Relaxed crystal structures

Hf3W3N (Fd-3m), relaxed in r2SCAN:
{"group": "Fd-3m", "origin": 2, "cell": {"a": 12.285}, "sites": [["Hf", "48f", 0.3108, 0.125, 0.125], ["W", "16d", 0.5, 0.5, 0.5], ["W", "32e", 0.2934, 0.2934, 0.2934], ["N", "16c", 0, 0, 0]]}

Hf3Re3N (Fd-3m), relaxed in r2SCAN:
{"group": "Fd-3m", "origin": 2, "cell": {"a": 12.135}, "sites": [["Hf", "48f", 0.314, 0.125, 0.125], ["Re", "16d", 0.5, 0.5, 0.5], ["Re", "32e", 0.295, 0.295, 0.295], ["N", "16c", 0, 0, 0]]}

Hf3Re3N (Fd-3m), relaxed in PBEsol:
{"group": "Fd-3m", "origin": 2, "cell": {"a": 12.069}, "sites": [["Hf", "48f", 0.3142, 0.125, 0.125], ["Re", "16d", 0.5, 0.5, 0.5], ["Re", "32e", 0.2946, 0.2946, 0.2946], ["N", "16c", 0, 0, 0]]}

Hf3B4N (P63/mmc), relaxed in r2SCAN:
{"group": "P6_3/mmc", "cell": {"a": 3.139, "c": 19.385}, "sites": [["Hf", "4f", "1/3", "2/3", 0.0715], ["Hf", "2c", "1/3", "2/3", 0.25], ["B", "4e", 0, 0, 0.1611], ["B", "4f", "1/3", "2/3", 0.6588], ["N", "2a", 0, 0, 0]]}

Hf3Re2N (P4132), relaxed in r2SCAN:
{"group": "P4_132", "cell": {"a": 7.258}, "sites": [["Hf", "12d", 0.125, 0.2074, 0.4574], ["Re", "8c", 0.0784, 0.0784, 0.0784], ["N", "4a", 0.375, 0.375, 0.375]]}

Hf3TaOs2N (Fd-3m), relaxed in r2SCAN:
{"group": "Fd-3m", "origin": 2, "cell": {"a": 12.191}, "sites": [["Hf", "48f", 0.3115, 0.125, 0.125], ["Ta", "16d", 0.5, 0.5, 0.5], ["Os", "32e", 0.2908, 0.2908, 0.2908], ["N", "16c", 0, 0, 0]]}

Hf3WOs2N (Fd-3m), relaxed in r2SCAN:
{"group": "Fd-3m", "origin": 2, "cell": {"a": 12.121}, "sites": [["Hf", "48f", 0.3137, 0.125, 0.125], ["W", "16d", 0.5, 0.5, 0.5], ["Os", "32e", 0.2927, 0.2927, 0.2927], ["N", "16c", 0, 0, 0]]}

Hf3ReOs2N (Fd-3m), relaxed in r2SCAN:
{"group": "Fd-3m", "origin": 2, "cell": {"a": 12.06}, "sites": [["Hf", "48f", 0.3155, 0.125, 0.125], ["Re", "16d", 0.5, 0.5, 0.5], ["Os", "32e", 0.2941, 0.2941, 0.2941], ["N", "16c", 0, 0, 0]]}

Hf7B10N2 (P-6m2), relaxed in r2SCAN:
{"group": "P-6m2", "cell": {"a": 3.138, "c": 22.876}, "sites": [["Hf", "1c", "1/3", "2/3", 0], ["Hf", "2h", "1/3", "2/3", 0.1514], ["Hf", "2i", "2/3", "1/3", 0.2727], ["Hf", "2i", "2/3", "1/3", 0.4239], ["B", "2g", 0, 0, 0.0754], ["B", "2i", "2/3", "1/3", 0.0774], ["B", "2g", 0, 0, 0.3489], ["B", "2h", "1/3", "2/3", 0.3464], ["B", "1b", 0, 0, 0.5], ["B", "1d", "1/3", "2/3", 0.5], ["N", "2g", 0, 0, 0.2119]]}

Hf7B10N2 (P-6m2), relaxed in PBEsol:
{"group": "P-6m2", "cell": {"a": 3.128, "c": 22.625}, "sites": [["Hf", "1e", "2/3", "1/3", 0], ["Hf", "2h", "1/3", "2/3", 0.1192], ["Hf", "2h", "1/3", "2/3", 0.2714], ["Hf", "2h", "1/3", "2/3", 0.4239], ["B", "2g", 0, 0, 0.1961], ["B", "2i", "2/3", "1/3", 0.1944], ["B", "2g", 0, 0, 0.3478], ["B", "2i", "2/3", "1/3", 0.3476], ["B", "1b", 0, 0, 0.5], ["B", "1f", "2/3", "1/3", 0.5], ["N", "2g", 0, 0, 0.0593]]}

Hf7B10N2 (P-3m1), relaxed in r2SCAN:
{"group": "P-3m1", "cell": {"a": 3.141, "c": 45.586}, "sites": [["Hf", "1a", 0, 0, 0], ["Hf", "2d", "2/3", "1/3", 0.0589], ["Hf", "2c", 0, 0, 0.1189], ["Hf", "2c", 0, 0, 0.1948], ["Hf", "2c", 0, 0, 0.2712], ["Hf", "2c", 0, 0, 0.3474], ["Hf", "2c", 0, 0, 0.4237], ["Hf", "1b", 0, 0, 0.5], ["B", "2d", "1/3", "2/3", 0.1572], ["B", "2d", "2/3", "1/3", 0.1561], ["B", "2d", "1/3", "2/3", 0.2331], ["B", "2d", "2/3", "1/3", 0.2329], ["B", "2d", "1/3", "2/3", 0.3093], ["B", "2d", "2/3", "1/3", 0.3093], ["B", "2d", "1/3", "2/3", 0.3856], ["B", "2d", "2/3", "1/3", 0.3856], ["B", "2d", "1/3", "2/3", 0.4619], ["B", "2d", "2/3", "1/3", 0.4619], ["N", "2d", "1/3", "2/3", 0.028], ["N", "2d", "1/3", "2/3", 0.0885]]}

Hf7B10N2 (R-3m), relaxed in r2SCAN:
{"group": "R-3m", "cell": {"a": 3.147, "c": 68.104}, "sites": [["Hf", "3a", 0, 0, 0], ["Hf", "6c", 0, 0, 0.3729], ["Hf", "6c", 0, 0, 0.4235], ["Hf", "6c", 0, 0, 0.4745], ["B", "6c", 0, 0, 0.0646], ["B", "6c", 0, 0, 0.1157], ["B", "6c", 0, 0, 0.1667], ["B", "6c", 0, 0, 0.2177], ["B", "6c", 0, 0, 0.2684], ["N", "6c", 0, 0, 0.3149]]}

Hf7B10N2 (P-6m2), relaxed in r2SCAN:
{"group": "P-6m2", "cell": {"a": 3.145, "c": 45.485}, "sites": [["Hf", "1e", "2/3", "1/3", 0], ["Hf", "2h", "1/3", "2/3", 0.0588], ["Hf", "2g", 0, 0, 0.1188], ["Hf", "2g", 0, 0, 0.1944], ["Hf", "2g", 0, 0, 0.2708], ["Hf", "2g", 0, 0, 0.3472], ["Hf", "2g", 0, 0, 0.4236], ["Hf", "1b", 0, 0, 0.5], ["B", "2h", "1/3", "2/3", 0.156], ["B", "2i", "2/3", "1/3", 0.1566], ["B", "2h", "1/3", "2/3", 0.2326], ["B", "2i", "2/3", "1/3", 0.2326], ["B", "2h", "1/3", "2/3", 0.3091], ["B", "2i", "2/3", "1/3", 0.309], ["B", "2h", "1/3", "2/3", 0.3854], ["B", "2i", "2/3", "1/3", 0.3854], ["B", "2h", "1/3", "2/3", 0.4618], ["B", "2i", "2/3", "1/3", 0.4618], ["N", "2g", 0, 0, 0.0311], ["N", "2i", "2/3", "1/3", 0.087]]}
